Relaxed point defects in Li2LaCoH8 (P-3m1)

Each is one defect in a periodic cell, named by the atoms that it adds and removes. Nearby atoms may have rearranged, and its site needn't be the most stable one. Unless it was free, the lattice is the bulk crystal's, which may come from another functional.

One H vacancy (Co9H71La9Li18, charge +1), relaxed in r2SCAN:
107
Lattice="6.607 -3.8146 -6.1387 0 7.6292 -6.1387 6.607 3.8146 6.1387" pbc="T T T"
H 6.611 2.564 -10.084
H 5.549 4.421 -10.134
H 7.659 4.43 -10.134
Co 6.606 3.811 -9.22
Li 4.388 5.075 -8.573
Li 8.828 5.074 -8.572
Li 6.608 1.242 -8.542
H 5.547 3.198 -8.319
H 7.672 3.204 -8.319
H 6.603 5.025 -8.299
H 6.609 1.124 -6.472
H 4.406 5.087 -6.523
H 8.809 5.085 -6.523
La 2.204 3.813 -6.138
La 6.605 3.822 -6.133
La 8.802 7.623 -6.138
H 4.379 2.548 -5.764
H 8.837 2.549 -5.763
H 2.197 6.336 -5.764
H 11.02 6.335 -5.764
H 6.607 6.358 -5.771
H 4.41 -1.22 -3.997
H 8.815 -1.222 -3.995
H 5.461 0.611 -3.994
H 7.748 0.599 -3.996
H 2.199 2.587 -3.957
H 6.608 2.585 -3.974
H 11.017 2.587 -3.957
H 1.139 4.423 -3.958
H 3.264 4.426 -3.983
H 5.545 4.426 -3.98
H 7.67 4.427 -3.98
H 9.951 4.426 -3.983
H 12.076 4.423 -3.959
H 4.404 6.4 -3.979
H 8.813 6.401 -3.979
H 3.341 8.241 -3.973
H 5.466 8.242 -3.979
H 7.748 8.241 -3.979
H 9.873 8.244 -3.973
H 3.323 0.623 -3.946
H 9.888 0.629 -3.947
Li 4.408 2.551 -3.704
Li 8.807 2.551 -3.704
Li 2.211 6.357 -3.704
Li 6.608 6.357 -3.722
Li 11.004 6.357 -3.704
Li 6.608 -1.271 -3.487
Co 4.404 0.001 -3.081
Co 8.811 0.001 -3.082
Co 2.212 3.82 -3.067
Co 6.608 3.815 -3.079
Co 11.003 3.82 -3.068
Co 4.406 7.626 -3.077
Co 8.809 7.627 -3.078
Li 4.432 5.097 -2.474
Li 8.784 5.098 -2.474
Li 6.607 8.869 -2.474
Li 2.179 1.284 -2.403
Li 6.608 1.289 -2.434
Li 11.036 1.284 -2.403
H 3.345 -0.617 -2.181
H 5.454 -0.604 -2.16
H 7.767 -0.613 -2.16
H 9.874 -0.611 -2.181
H 4.404 1.226 -2.181
H 8.803 1.226 -2.182
H 3.292 3.209 -2.185
H 5.548 3.202 -2.177
H 7.668 3.203 -2.177
H 9.923 3.209 -2.185
H 6.608 5.043 -2.18
H 2.222 5.062 -2.186
H 10.993 5.062 -2.187
H 3.348 7.012 -2.175
H 5.471 7.011 -2.181
H 7.746 7.011 -2.181
H 9.869 7.015 -2.175
H 4.408 8.851 -2.176
H 8.807 8.852 -2.176
H 1.167 3.216 -2.135
H 12.049 3.216 -2.135
H 6.609 1.264 -0.386
H 4.409 5.08 -0.398
H 8.805 5.079 -0.399
H 6.609 8.899 -0.4
H 2.072 1.349 -0.331
H 11.142 1.348 -0.331
La 4.417 -0.002 -0.001
La 6.605 3.808 0.005
La 2.352 3.904 -0.015
La 10.864 3.905 -0.018
La 4.408 7.63 -0.002
La 6.609 11.259 -0.015
H 4.417 2.562 0.375
H 8.798 2.562 0.375
H 6.608 6.352 0.379
H 6.607 2.586 2.16
H 5.549 4.429 2.182
H 7.667 4.427 2.182
Li 4.409 2.536 2.434
Li 8.806 2.536 2.434
Li 6.608 6.355 2.441
Co 6.607 3.801 3.075
H 5.537 3.172 3.955
H 7.677 3.17 3.955
H 6.609 5.01 4.004

One Li vacancy (Co9H72La9Li17, charge -1), loosely relaxed in r2SCAN:
107
Lattice="6.607 -3.8146 -6.1387 0 7.6292 -6.1387 6.607 3.8146 6.1387" pbc="T T T"
H 6.61 2.546 -10.117
H 5.556 4.389 -10.091
H 7.654 4.396 -10.091
Co 6.606 3.765 -9.195
Li 6.607 1.26 -8.564
Li 4.496 5.136 -8.626
Li 8.716 5.136 -8.626
H 5.541 3.156 -8.289
H 7.677 3.164 -8.289
H 6.604 5.015 -8.332
H 6.606 1.276 -6.509
H 4.407 5.086 -6.526
H 8.806 5.086 -6.525
La 6.604 3.822 -6.157
La 6.608 -3.752 -6.095
H 6.607 -1.271 -6.057
La 4.452 -0.045 -6.1
La 8.755 -0.039 -6.09
La 2.209 3.815 -6.143
La 11 3.819 -6.143
H 4.409 2.543 -5.756
H 8.805 2.544 -5.757
H 2.208 6.354 -5.757
H 11.008 6.355 -5.757
H 6.606 6.357 -5.748
H 4.388 -1.201 -3.952
H 8.838 -1.202 -3.95
H 3.307 0.628 -3.979
H 5.429 0.622 -3.952
H 7.778 0.607 -3.952
H 9.902 0.636 -3.979
H 2.203 2.586 -3.97
H 6.606 2.585 -3.966
H 11.012 2.586 -3.97
H 1.142 4.426 -3.97
H 3.269 4.428 -3.963
H 5.546 4.426 -3.966
H 7.67 4.423 -3.966
H 9.945 4.428 -3.963
H 12.072 4.427 -3.971
H 4.402 6.4 -3.965
H 8.813 6.401 -3.964
H 3.344 8.241 -3.965
H 5.466 8.24 -3.966
H 7.748 8.24 -3.965
H 9.87 8.242 -3.965
Li 4.406 2.53 -3.704
Li 8.809 2.531 -3.705
Li 2.193 6.362 -3.705
Li 6.608 6.356 -3.709
Li 11.021 6.362 -3.705
Co 4.364 0.023 -3.057
Co 8.849 0.023 -3.056
Co 2.202 3.812 -3.07
Co 6.606 3.81 -3.068
Co 11.013 3.812 -3.07
Co 4.404 7.627 -3.067
Co 8.812 7.629 -3.067
Li 6.608 1.159 -2.488
Li 2.195 1.272 -2.425
Li 11.019 1.273 -2.425
Li 4.396 5.078 -2.42
Li 8.819 5.078 -2.419
Li 6.607 8.909 -2.42
H 3.306 -0.602 -2.151
H 5.446 -0.6 -2.191
H 7.772 -0.607 -2.191
H 8.833 1.251 -2.151
H 1.138 3.197 -2.18
H 3.255 3.2 -2.162
H 5.546 3.191 -2.173
H 7.667 3.189 -2.174
H 9.96 3.199 -2.163
H 12.077 3.197 -2.181
H 2.199 5.03 -2.162
H 6.609 5.038 -2.168
H 11.015 5.03 -2.163
H 3.335 7.02 -2.173
H 5.466 7.011 -2.168
H 7.75 7.012 -2.167
H 9.881 7.022 -2.173
H 4.4 8.857 -2.174
H 8.817 8.858 -2.173
H 9.913 -0.593 -2.15
H 4.368 1.25 -2.149
H 2.208 1.265 -0.369
H 6.607 1.265 -0.387
H 11.007 1.263 -0.369
H 4.406 5.083 -0.386
H 8.81 5.085 -0.385
H 6.608 8.896 -0.385
La 4.405 -0.001 -0.017
La 8.81 -0.004 -0.014
La 6.615 3.805 0
H 4.41 2.538 0.382
H 8.806 2.535 0.382
H 6.605 6.357 0.38
H 6.607 2.58 2.177
H 5.545 4.425 2.168
H 7.668 4.425 2.168
Li 4.395 2.546 2.434
Li 8.818 2.547 2.433
Li 6.607 6.356 2.421
Co 6.607 3.814 3.069
H 5.551 3.206 3.976
H 7.663 3.207 3.976
H 6.607 5.043 3.957

One La vacancy (Co9H72La8Li18, charge -3), relaxed in r2SCAN:
107
Lattice="6.607 -3.8146 -6.1387 0 7.6292 -6.1387 6.607 3.8146 6.1387" pbc="T T T"
H 6.607 2.662 -10.025
H 5.607 4.387 -10.022
H 7.601 4.391 -10.023
Co 6.606 3.812 -9.064
Li 6.607 1.311 -8.571
Li 4.441 5.062 -8.567
Li 8.771 5.062 -8.567
H 5.501 3.169 -8.218
H 7.715 3.175 -8.22
H 6.603 5.089 -8.216
H 6.607 1.317 -6.543
H 4.446 5.063 -6.532
H 8.767 5.061 -6.533
La 6.605 3.805 -6.152
La 4.417 -0.016 -6.143
La 4.391 7.626 -6.142
H 6.607 -0.937 -5.709
H 4.404 2.544 -5.719
H 8.809 2.545 -5.718
H 2.486 6.192 -5.719
H 10.726 6.191 -5.72
H 6.606 6.356 -5.723
H 4.396 -1.236 -3.972
H 8.818 -1.236 -3.971
H 3.337 0.617 -3.957
H 5.462 0.605 -3.968
H 7.752 0.605 -3.968
H 9.878 0.615 -3.957
H 2.201 2.577 -3.957
H 6.606 2.576 -3.956
H 11.016 2.58 -3.957
H 1.129 4.422 -3.971
H 3.255 4.423 -3.969
H 5.538 4.426 -3.96
H 7.674 4.427 -3.96
H 9.956 4.423 -3.968
H 12.079 4.432 -3.972
H 4.404 6.407 -3.969
H 8.813 6.408 -3.969
H 3.337 8.246 -3.972
H 5.47 8.247 -3.957
H 7.74 8.246 -3.957
H 9.872 8.251 -3.971
Li 6.606 -1.403 -3.822
Li 2.088 6.424 -3.826
Li 11.122 6.421 -3.823
Li 4.381 2.529 -3.71
Li 8.832 2.529 -3.71
Li 6.606 6.381 -3.712
Co 4.401 -0.007 -3.074
Co 8.812 -0.007 -3.074
Co 2.195 3.811 -3.074
Co 6.606 3.812 -3.073
Co 11.017 3.814 -3.074
Co 4.4 7.631 -3.074
Co 8.811 7.632 -3.074
Li 6.607 1.243 -2.436
Li 4.38 5.096 -2.437
Li 8.832 5.096 -2.437
Li 2.089 1.201 -2.323
Li 11.124 1.201 -2.323
Li 6.607 9.027 -2.326
H 3.338 -0.622 -2.176
H 5.471 -0.623 -2.191
H 7.742 -0.623 -2.191
H 9.874 -0.622 -2.175
H 4.406 1.217 -2.179
H 8.809 1.217 -2.179
H 1.132 3.198 -2.175
H 3.256 3.202 -2.179
H 5.538 3.197 -2.187
H 7.675 3.198 -2.187
H 9.958 3.2 -2.179
H 12.085 3.205 -2.177
H 2.199 5.047 -2.191
H 6.606 5.048 -2.191
H 11.008 5.048 -2.19
H 3.336 7.007 -2.191
H 5.461 7.019 -2.18
H 7.752 7.017 -2.18
H 9.878 7.012 -2.191
H 4.393 8.86 -2.177
H 8.812 8.861 -2.176
H 6.607 1.268 -0.424
H 2.487 1.433 -0.427
H 10.727 1.433 -0.428
H 4.404 5.08 -0.429
H 8.809 5.08 -0.428
H 6.606 8.561 -0.438
La 8.82 -0.002 -0.004
La 2.192 3.797 -0.005
La 6.605 3.819 0.005
La 4.415 7.642 -0.006
La 8.799 7.643 -0.005
H 4.446 2.562 0.385
H 8.767 2.562 0.385
H 6.607 6.307 0.396
H 6.599 2.535 2.069
H 7.716 4.446 2.072
H 5.503 4.458 2.072
Li 4.441 2.562 2.42
Li 8.772 2.563 2.42
Li 6.606 6.312 2.424
Co 6.606 3.811 2.917
H 5.608 3.238 3.875
H 7.601 3.231 3.875
H 6.61 4.961 3.879

One Co vacancy (Co8H72La9Li18, charge -3), relaxed in r2SCAN:
107
Lattice="6.607 -3.8146 -6.1387 0 7.6292 -6.1387 6.607 3.8146 6.1387" pbc="T T T"
La 6.605 3.811 -12.168
H 6.607 2.453 -10.388
H 5.428 4.49 -10.391
H 7.789 4.492 -10.395
Li 6.606 1.558 -8.612
Li 4.652 4.942 -8.615
Li 8.561 4.942 -8.616
H 5.425 3.137 -8.023
H 7.785 3.137 -8.029
H 6.605 5.174 -8.033
H 6.607 1.228 -6.474
H 4.366 5.109 -6.467
H 8.848 5.109 -6.468
La 6.605 3.816 -6.248
La 4.443 0.003 -6.138
La 8.768 -0.003 -6.138
La 2.226 3.844 -6.14
La 10.996 3.841 -6.14
La 4.381 7.599 -6.139
La 8.828 7.602 -6.137
H 6.605 -1.23 -5.803
H 2.239 6.334 -5.811
H 10.972 6.334 -5.81
H 4.366 2.52 -5.681
H 8.845 2.52 -5.682
H 6.605 6.402 -5.68
H 3.341 0.614 -3.983
H 5.47 0.61 -3.964
H 7.741 0.608 -3.964
H 9.87 0.615 -3.983
H 2.201 2.587 -3.984
H 11.009 2.587 -3.984
H 3.26 4.435 -3.963
H 9.953 4.438 -3.963
H 4.398 6.401 -3.965
H 8.816 6.401 -3.965
H 5.464 8.245 -3.984
H 7.746 8.243 -3.984
H 4.414 -1.223 -3.949
H 8.799 -1.223 -3.949
H 6.606 2.603 -3.912
H 1.148 4.435 -3.948
H 5.558 4.418 -3.917
H 7.653 4.418 -3.917
H 12.065 4.433 -3.948
H 3.344 8.234 -3.949
H 9.867 8.237 -3.949
Li 6.606 -1.557 -3.669
Li 4.418 2.551 -3.709
Li 8.793 2.551 -3.709
Li 6.606 6.34 -3.711
Li 1.956 6.499 -3.665
Li 11.257 6.5 -3.665
Co 4.401 0.004 -3.07
Co 8.812 0.005 -3.069
Co 2.204 3.808 -3.07
Co 11.008 3.809 -3.07
Co 4.412 7.628 -3.07
Co 8.8 7.629 -3.07
Co 6.605 3.815 -3.01
Li 6.606 1.243 -2.434
Li 2.186 1.262 -2.43
Li 11.026 1.262 -2.431
Li 4.382 5.098 -2.435
Li 8.83 5.098 -2.436
Li 6.606 8.917 -2.428
H 3.343 -0.62 -2.176
H 5.456 -0.624 -2.191
H 7.757 -0.625 -2.191
H 9.87 -0.619 -2.176
H 4.406 1.226 -2.156
H 8.804 1.227 -2.155
H 1.136 3.2 -2.175
H 3.264 3.201 -2.156
H 9.946 3.204 -2.156
H 12.075 3.199 -2.175
H 2.188 5.036 -2.19
H 11.026 5.037 -2.19
H 3.343 7.024 -2.19
H 5.464 7.01 -2.155
H 7.75 7.008 -2.156
H 9.871 7.027 -2.19
H 4.401 8.856 -2.174
H 8.809 8.856 -2.174
H 5.526 3.194 -2.132
H 7.686 3.195 -2.132
H 6.606 5.062 -2.133
H 2.237 1.293 -0.458
H 10.974 1.294 -0.458
H 6.608 8.855 -0.46
H 6.606 1.266 -0.39
H 4.401 5.085 -0.386
H 8.811 5.087 -0.386
La 6.609 3.811 0.003
H 4.401 2.541 0.386
H 8.812 2.541 0.386
H 6.608 6.36 0.39
H 6.605 2.565 2.133
H 5.526 4.433 2.131
H 7.685 4.434 2.132
Li 4.382 2.529 2.435
Li 8.83 2.529 2.435
Li 6.606 6.384 2.434
Co 6.606 3.813 3.01
H 5.559 3.209 3.917
H 7.653 3.21 3.916
H 6.606 5.025 3.911

One interstitial H atom (Co9H73La9Li18, charge +1), loosely relaxed in r2SCAN:
109
Lattice="6.607 -3.8146 -6.1387 0 7.6292 -6.1387 6.607 3.8146 6.1387" pbc="T T T"
H 6.564 2.578 -10.104
H 5.517 4.447 -10.075
H 7.647 4.411 -10.147
Co 6.595 3.813 -9.213
Li 6.594 1.271 -8.566
Li 4.395 5.088 -8.55
Li 8.809 5.094 -8.578
H 5.542 3.216 -8.296
H 7.658 3.193 -8.318
H 6.634 5.041 -8.317
H 6.617 1.29 -6.51
H 4.419 5.1 -6.49
H 8.81 5.077 -6.517
La 4.401 0.005 -6.128
La 8.807 0.12 -6.119
La 6.612 3.813 -6.13
La 11.008 3.811 -6.132
La 4.616 7.605 -6.127
La 8.814 7.63 -6.127
La 13.003 7.601 -6.126
H 2.203 6.597 -5.863
H 6.625 -1.299 -5.784
H 4.396 2.537 -5.749
H 8.81 2.528 -5.747
H 6.653 6.362 -5.732
H 10.967 6.361 -5.732
H 8.808 -1.208 -3.99
H 3.352 0.615 -3.951
H 5.464 0.614 -3.959
H 7.741 0.634 -3.96
H 9.878 0.632 -3.961
H 2.202 2.592 -3.959
H 6.61 2.593 -3.961
H 11.008 2.593 -3.962
H 1.142 4.431 -3.964
H 3.262 4.431 -3.964
H 5.548 4.43 -3.958
H 7.672 4.433 -3.958
H 9.946 4.433 -3.958
H 12.07 4.429 -3.959
H 4.441 6.392 -3.966
H 8.809 6.405 -3.955
H 3.368 8.229 -4.009
H 7.75 8.246 -3.951
H 9.868 8.246 -3.951
H 4.388 -1.221 -3.944
H 5.498 8.256 -3.936
Li 6.62 -1.273 -3.721
Li 4.421 2.553 -3.697
Li 8.809 2.565 -3.679
Li 6.633 6.346 -3.667
Li 10.986 6.345 -3.667
Li 2.202 6.375 -3.644
Co 8.809 0.011 -3.073
Co 2.202 3.819 -3.06
Co 6.61 3.818 -3.059
Co 11.008 3.818 -3.059
Co 4.416 7.627 -3.074
Co 8.809 7.628 -3.052
Co 4.413 0.005 -3.047
Li 2.202 1.268 -2.551
Li 6.626 1.287 -2.446
Li 10.993 1.287 -2.447
Li 4.418 5.085 -2.427
Li 8.809 5.079 -2.429
Li 6.616 8.902 -2.412
H 5.498 -0.622 -2.19
H 7.751 -0.611 -2.176
H 9.868 -0.613 -2.177
H 8.811 1.229 -2.164
H 1.143 3.207 -2.15
H 3.261 3.208 -2.15
H 5.549 3.203 -2.16
H 7.672 3.203 -2.158
H 9.946 3.204 -2.158
H 12.07 3.203 -2.161
H 6.608 5.043 -2.156
H 11.012 5.043 -2.157
H 2.202 5.055 -2.176
H 3.349 7.014 -2.179
H 5.466 7.025 -2.158
H 7.743 7.011 -2.158
H 9.875 7.011 -2.157
H 4.383 8.856 -2.179
H 3.363 -0.599 -2.116
H 4.429 1.235 -2.145
H 8.809 8.852 -2.145
H 6.652 1.262 -0.384
H 10.969 1.262 -0.385
H 4.395 5.104 -0.372
H 8.81 5.113 -0.368
H 6.594 8.913 -0.352
H 2.203 1.034 -0.2
H 2.203 0.112 0.013
La 6.614 3.819 0.012
La 8.812 7.57 0.001
H 4.386 2.517 0.354
H 8.81 2.559 0.394
H 6.616 6.352 0.389
H 6.622 2.593 2.195
H 5.549 4.43 2.18
H 7.66 4.429 2.188
Li 4.391 2.541 2.418
Li 6.591 6.368 2.442
Li 8.809 2.536 2.451
Co 6.598 3.82 3.092
H 5.513 3.193 3.95
H 7.648 3.215 4.023
H 6.583 5.05 3.994

One interstitial H atom (Co9H73La9Li18, charge -1), relaxed in r2SCAN:
109
Lattice="6.607 -3.8146 -6.1387 0 7.6292 -6.1387 6.607 3.8146 6.1387" pbc="T T T"
H 6.615 2.611 -10.072
H 5.565 4.423 -10.073
H 7.658 4.43 -9.991
Co 6.594 3.811 -9.139
Li 6.617 1.274 -8.534
Li 4.411 5.096 -8.533
Li 8.809 5.086 -8.497
H 5.512 3.183 -8.254
H 7.663 3.188 -8.248
H 6.585 5.049 -8.248
H 6.594 1.224 -6.495
H 4.357 5.098 -6.495
H 8.809 5.086 -6.478
La 4.413 -0.002 -6.132
La 2.207 3.823 -6.13
La 6.604 3.816 -6.115
La 11.012 3.817 -6.114
La 8.81 7.625 -6.114
H 6.635 -1.283 -5.729
H 4.408 2.547 -5.739
H 8.809 2.536 -5.744
H 2.2 6.374 -5.734
H 6.613 6.355 -5.739
H 11.006 6.355 -5.739
H 4.447 -1.251 -3.978
H 3.364 0.603 -4.015
H 5.51 0.59 -3.98
H 2.202 2.612 -4.008
H 1.139 4.475 -3.975
H 3.264 4.476 -3.975
H 8.811 -1.217 -3.855
H 7.76 0.6 -3.933
H 9.853 0.606 -3.934
H 6.608 2.584 -3.946
H 11.01 2.584 -3.947
H 5.541 4.433 -3.946
H 7.669 4.43 -3.947
H 9.948 4.428 -3.948
H 12.076 4.434 -3.947
H 4.392 6.425 -3.932
H 8.808 6.403 -3.944
H 3.355 8.246 -3.853
H 5.447 8.235 -3.935
H 7.742 8.245 -3.945
H 9.876 8.244 -3.944
Li 8.809 2.511 -3.712
Li 4.418 2.553 -3.72
Li 6.575 6.378 -3.713
Li 11.043 6.377 -3.713
Li 6.619 -1.279 -3.648
Li 2.202 6.382 -3.649
Co 4.422 -0.008 -3.099
Co 2.202 3.835 -3.094
Co 6.606 3.815 -3.054
Co 11.012 3.815 -3.054
Co 8.808 7.631 -3.051
Co 8.809 0.015 -3.003
Co 4.417 7.625 -3
Li 2.202 1.271 -2.621
Li 6.599 1.261 -2.393
Li 11.019 1.261 -2.393
Li 4.394 5.088 -2.396
Li 8.809 5.085 -2.419
Li 6.6 8.911 -2.395
H 3.347 -0.612 -2.219
H 4.409 1.226 -2.219
H 1.14 3.207 -2.212
H 3.264 3.207 -2.213
H 5.54 3.199 -2.16
H 7.672 3.205 -2.162
H 9.947 3.204 -2.162
H 12.078 3.2 -2.16
H 6.61 5.044 -2.161
H 11.008 5.045 -2.162
H 7.746 7.013 -2.159
H 9.87 7.013 -2.159
H 8.809 8.862 -2.157
H 5.442 -0.597 -2.147
H 7.737 -0.602 -2.111
H 9.886 -0.595 -2.112
H 8.805 1.262 -2.116
H 2.202 5.018 -2.146
H 3.345 7.006 -2.109
H 5.497 6.994 -2.115
H 4.429 8.863 -2.11
H 2.203 1.28 -0.872
H 6.572 1.312 -0.355
H 11.046 1.311 -0.356
H 4.418 5.038 -0.356
H 8.809 5.083 -0.375
H 6.654 8.911 -0.358
La 0.183 0.101 0.025
La 4.22 0.101 0.021
La 2.198 3.623 0.022
La 6.601 3.809 0.008
H 4.376 2.534 0.409
H 8.809 2.536 0.4
H 6.602 6.362 0.4
H 2.206 1.208 0.912
H 7.647 4.418 2.124
H 6.565 2.563 2.161
H 5.501 4.405 2.16
Li 8.809 2.528 2.418
Li 6.592 6.367 2.42
Li 4.392 2.535 2.491
Co 6.589 3.806 3.041
H 7.665 3.202 3.92
H 6.602 5.04 3.921
H 5.57 3.216 3.992

One interstitial Li atom (Co9H72La9Li19, charge +1), loosely relaxed in r2SCAN:
109
Lattice="6.607 -3.8146 -6.1387 0 7.6292 -6.1387 6.607 3.8146 6.1387" pbc="T T T"
H 5.932 4.709 -10.193
H 6.516 2.596 -10.127
H 7.848 4.24 -10.06
Co 6.665 3.812 -9.225
Li 6.649 1.236 -8.576
Li 8.857 5.074 -8.567
H 5.491 3.349 -8.372
Li 4.418 5.136 -8.392
H 7.594 3.058 -8.311
H 6.792 5.015 -8.304
H 6.619 1.268 -6.536
H 4.427 5.081 -6.488
H 8.831 5.087 -6.519
La 4.427 0.036 -6.156
La 0.22 7.582 -6.184
La 8.633 7.568 -6.188
La 2.227 3.773 -6.138
La 6.638 3.772 -6.135
H 6.663 -1.281 -5.773
H 4.427 2.539 -5.76
H 8.836 2.533 -5.762
H 2.264 6.334 -5.761
H 6.587 6.333 -5.762
H 11.037 6.595 -5.61
Li 11.034 8.409 -4.723
H 9.527 8.527 -4.054
H 4.424 -1.258 -3.986
H 8.832 -1.233 -3.977
H 3.367 0.595 -3.966
H 5.491 0.586 -3.964
H 7.783 0.626 -3.984
H 9.901 0.603 -3.957
H 2.218 2.571 -3.975
H 6.621 2.571 -3.973
H 11.034 2.557 -3.955
H 1.173 4.429 -3.979
H 3.297 4.406 -3.978
H 5.555 4.413 -3.975
H 7.681 4.421 -3.976
H 9.966 4.385 -3.956
H 12.1 4.386 -3.956
H 4.42 6.399 -3.957
H 8.956 6.409 -3.989
H 5.481 8.24 -3.955
H 3.377 8.251 -3.955
H 7.613 8.042 -3.932
Li 6.671 -1.211 -3.724
Li 4.425 2.542 -3.72
Li 8.826 2.528 -3.715
Li 2.261 6.317 -3.693
Li 6.592 6.317 -3.693
Li 11.034 6.185 -3.625
Co 4.426 -0.032 -3.071
Co 8.825 -0.005 -3.076
Co 2.228 3.801 -3.08
Co 6.617 3.801 -3.078
Co 11.033 3.779 -3.057
Co 4.426 7.626 -3.056
Co 8.795 7.626 -3.09
Li 2.244 1.284 -2.455
Li 6.61 1.283 -2.454
Li 11.033 1.247 -2.413
Li 8.81 5.046 -2.439
Li 4.425 5.074 -2.43
Li 6.6 8.89 -2.43
H 3.359 -0.631 -2.165
H 5.489 -0.638 -2.166
H 7.733 -0.621 -2.218
H 9.87 -0.627 -2.155
H 4.43 1.199 -2.194
H 8.816 1.22 -2.175
H 1.16 3.199 -2.181
H 3.287 3.178 -2.182
H 5.558 3.184 -2.179
H 7.684 3.191 -2.179
H 9.973 3.155 -2.164
H 12.092 3.155 -2.164
H 2.242 5.027 -2.181
H 6.614 5.027 -2.178
H 11.034 5.01 -2.153
H 7.871 6.863 -2.178
H 3.353 7.016 -2.159
H 5.495 7.009 -2.159
H 9.971 7.173 -2.233
H 8.655 8.826 -2.168
H 4.432 8.853 -2.157
H 2.269 1.252 -0.414
H 6.584 1.251 -0.413
H 4.427 5.107 -0.386
H 8.839 5.084 -0.396
H 6.631 8.898 -0.382
H 11.03 1.308 -0.297
La 4.425 0.021 0.015
La 2.223 3.814 -0.003
La 6.624 3.813 -0.005
La 4.418 7.571 -0.004
H 4.426 2.548 0.38
H 8.794 2.533 0.366
H 6.623 6.349 0.378
H 6.62 2.581 2.165
H 5.558 4.42 2.188
H 7.676 4.437 2.155
Li 4.425 2.546 2.434
Li 8.787 2.607 2.412
Li 6.63 6.342 2.426
Co 6.636 3.809 3.066
H 7.725 3.19 3.922
H 5.589 3.192 3.99
H 6.65 5.035 3.967

One interstitial La atom (Co9H72La10Li18, charge +3), loosely relaxed in r2SCAN:
109
Lattice="6.607 -3.8146 -6.1387 0 7.6292 -6.1387 6.607 3.8146 6.1387" pbc="T T T"
H 6.604 2.53 -10.089
H 5.53 4.373 -10.091
H 7.659 4.382 -10.092
Co 6.597 3.762 -9.197
Li 6.556 1.243 -8.629
Li 4.407 4.961 -8.626
Li 8.642 4.984 -8.481
H 5.536 3.144 -8.304
H 7.656 3.149 -8.287
H 6.585 4.991 -8.295
H 6.53 1.258 -6.581
H 4.341 4.909 -6.578
H 8.768 5.119 -6.54
La 8.636 0.195 -6.251
La 10.897 3.964 -6.154
La 4.429 7.205 -6.212
La 4.468 -0.022 -6.128
La 6.556 3.744 -6.116
La 8.837 7.57 -6.072
La 13.149 7.554 -6.065
H 6.625 -1.32 -5.778
H 2.183 6.286 -5.78
H 6.61 6.259 -5.759
H 4.404 2.496 -5.729
H 8.636 2.607 -5.669
H 10.989 6.434 -5.73
H 4.434 -1.285 -3.989
H 8.618 -1.203 -3.982
H 3.377 0.557 -3.957
H 9.827 0.672 -3.991
H 2.222 2.514 -3.965
H 10.869 2.596 -3.998
H 1.113 4.33 -4.01
H 3.252 4.369 -3.975
H 7.638 4.384 -3.973
H 12.051 4.396 -3.987
H 8.805 6.343 -3.962
H 3.279 7.903 -4.005
H 5.541 7.884 -3.969
H 9.873 8.185 -3.951
H 5.482 0.563 -3.946
H 7.725 0.668 -3.883
H 6.55 2.548 -3.946
H 5.523 4.374 -3.888
H 9.942 4.462 -3.923
H 7.748 8.181 -3.946
H 4.385 6.178 -3.837
Li 6.58 -1.341 -3.734
Li 4.408 2.51 -3.684
Li 8.773 2.578 -3.708
Li 6.64 6.24 -3.671
Li 2.145 6.267 -3.721
Li 11.011 6.327 -3.665
Co 4.427 -0.082 -3.06
Co 8.788 0.002 -3.054
Co 2.179 3.76 -3.088
Co 11.001 3.788 -3.072
Co 8.811 7.565 -3.058
Co 6.618 3.761 -3.032
Co 4.39 7.453 -3.044
Li 6.52 1.253 -2.459
Li 8.859 5.077 -2.468
Li 2.321 1.275 -2.436
Li 11.004 1.342 -2.28
H 2.135 5.028 -2.264
Li 4.39 4.982 -2.301
Li 6.735 8.753 -2.299
H 3.352 -0.728 -2.203
H 5.51 -0.716 -2.203
H 9.845 -0.685 -2.158
H 7.708 -0.557 -2.166
H 1.122 3.142 -2.181
H 7.729 3.109 -2.233
H 12.071 3.137 -2.202
H 11.058 4.997 -2.173
H 7.749 6.945 -2.158
H 9.875 6.941 -2.166
H 4.395 8.724 -2.175
H 4.417 1.113 -2.109
H 8.798 1.205 -2.128
H 3.241 3.197 -2.145
H 5.594 3.151 -2.078
H 9.943 3.2 -2.142
H 6.66 4.993 -2.138
H 3.323 6.89 -2.147
H 5.402 6.858 -2.089
H 8.815 8.789 -2.148
H 3.86 5.531 -0.456
H 11.026 1.216 -0.363
H 8.938 5.084 -0.42
H 6.566 8.841 -0.356
La 7.005 3.755 -0.094
H 6.23 1.386 0.015
La 8.839 7.547 0.002
H 2.862 1.565 0.087
H 4.598 3.602 0.138
H 8.921 2.453 0.405
H 6.337 6.117 0.444
Li 4.695 5.196 1.01
La 4.42 2.359 2.007
H 6.85 2.538 2.232
H 5.691 4.425 2.2
H 7.777 4.394 2.298
Li 8.893 2.453 2.467
Li 6.643 6.353 2.471
Co 6.698 3.764 3.135
H 5.611 3.096 4.006
H 7.765 3.223 4.049
H 6.681 4.99 4.029
